Relaxed structures: Pnma MoO3(100) on Fm-3m SrF2(111)

2 cells of MoO3(100) on 2 of SrF2(111), with [001] along [10-1]; the film is strained by +4.7% and −4.1% in the plane and +0.6% along its normal. The learned potential PET-MAD placed the film on the substrate, for up to three pairs of terminations. DFT then relaxed up to 6 Å on each side of the interface, with the rest of the substrate held and the rest of the film rigid, and the same atoms of each slab alone.

The strained slab of Pnma MoO3(100) alone (12 Mo and 36 O atoms), relaxed in r2SCAN+rVV10:
48
Lattice="4.0827 0 0 0 7.0715 0 0 0 33.6" pbc="T T F"
O 3.023 3.096 6.82
O 3.023 6.632 6.821
Mo 2.798 3.096 8.473
Mo 2.798 6.632 8.473
O 1.077 3.095 8.652
O 1.077 6.631 8.653
O 3.211 1.328 9.066
O 3.211 4.863 9.066
O 3.176 3.099 10.863
O 3.176 6.635 10.863
O 1.225 1.332 11.245
O 1.224 4.868 11.245
Mo 3.595 1.331 11.449
Mo 3.595 4.867 11.449
O 3.386 1.327 13.11
O 3.386 4.862 13.11
O 1.331 3.121 13.61
O 1.331 6.657 13.61
Mo 1.509 3.145 15.268
Mo 1.509 6.681 15.268
O 3.224 3.16 15.522
O 3.224 6.695 15.522
O 1.087 1.381 15.814
O 1.087 4.916 15.814
O 1.114 3.149 17.735
O 1.114 6.684 17.735
O 3.065 1.422 18.118
O 3.065 4.958 18.118
Mo 0.679 1.386 18.334
Mo 0.679 4.922 18.334
O 0.879 1.377 19.992
O 0.879 4.912 19.992
O 2.933 3.18 20.492
O 2.933 6.716 20.492
Mo 2.739 3.173 22.157
Mo 2.739 6.708 22.157
O 1.03 3.171 22.374
O 1.03 6.706 22.374
O 3.156 1.405 22.744
O 3.156 4.94 22.744
O 3.107 3.173 24.583
O 3.107 6.708 24.583
O 1.153 1.404 25.002
O 1.153 4.94 25.002
Mo 3.514 1.404 25.186
Mo 3.514 4.94 25.186
O 3.291 1.407 26.837
O 3.291 4.943 26.837
